Relaxed point defects in TaHf5N3 (C2/m)

Each is one defect in a periodic cell, named by the atoms that it adds and removes. Nearby atoms may have rearranged, and its site needn't be the most stable one. Unless it was free, the lattice is the bulk crystal's, which may come from another functional.

One N vacancy (Hf40N23Ta8), relaxed in r2SCAN:
71
Lattice="3.5014 7.5373 -7.2785 -7.0028 0 14.557 2.8142 0 14.6029" pbc="T T T"
Hf 2.902 5.994 -2.495
N 3.854 7.536 -1.192
Hf 0.079 2.147 -0.071
Hf 2.185 7.436 0.236
N 1.045 3.74 1.224
Ta -0.063 0.072 2.315
Hf 2.014 5.311 2.517
Hf -0.611 3.673 2.655
Hf 4.295 7.428 2.659
N 3.157 3.768 3.662
Hf -0.616 5.996 4.782
Hf -0.74 1.545 4.902
N -0.666 3.768 4.87
Hf 4.159 5.329 4.938
Ta 1.512 3.683 5.079
Hf -0.778 3.859 7.063
Hf -3.435 2.223 7.222
Hf 1.473 5.989 7.244
N -3.502 0 7.278
N 1.409 3.772 7.3
Hf 1.338 1.561 7.359
Hf 3.597 3.673 7.537
Hf -1.28 7.448 7.546
N -2.448 3.795 8.494
N 2.473 7.534 8.536
Ta -3.602 0.092 9.492
Ta 1.302 3.861 9.523
N -1.433 0.001 9.698
Hf -1.344 2.222 9.671
N 3.484 3.772 9.732
Hf 3.57 5.993 9.696
N -1.395 7.535 9.742
Hf -1.492 5.322 9.795
Hf -4.109 3.656 9.93
Hf 0.802 7.428 9.956
N -5.236 0.002 10.904
N -0.344 3.768 10.94
N 4.548 7.535 10.976
Hf -1.491 0.109 11.924
Hf 3.42 3.881 11.951
N 0.707 0.002 12.138
Hf 0.803 2.215 12.085
N -4.172 3.765 12.149
Hf -4.259 1.544 12.184
Hf 0.656 5.315 12.209
N 0.745 7.536 12.183
Ta -1.991 3.676 12.357
Ta 2.914 7.445 12.388
N -3.162 0.003 13.345
N 1.76 3.742 13.387
Hf 0.591 0.089 14.335
Hf -4.286 3.864 14.343
Hf -2.026 5.976 14.522
Hf -2.162 1.548 14.636
N -2.097 3.765 14.58
Hf 2.746 5.314 14.659
Hf 0.09 3.678 14.818
Ta -2.201 3.854 16.801
Hf -4.847 2.208 16.943
N -0.023 3.769 17.01
Hf 0.052 5.992 16.979
Hf -0.072 1.541 17.099
Hf -4.984 0.109 19.222
Hf -0.078 3.864 19.225
Hf -2.702 2.226 19.364
Ta -0.625 7.465 19.566
N -1.733 3.797 20.657
Hf -2.873 0.101 21.644
Hf -0.767 5.39 21.952
N -4.543 0.001 23.072
Hf -3.59 1.543 24.375
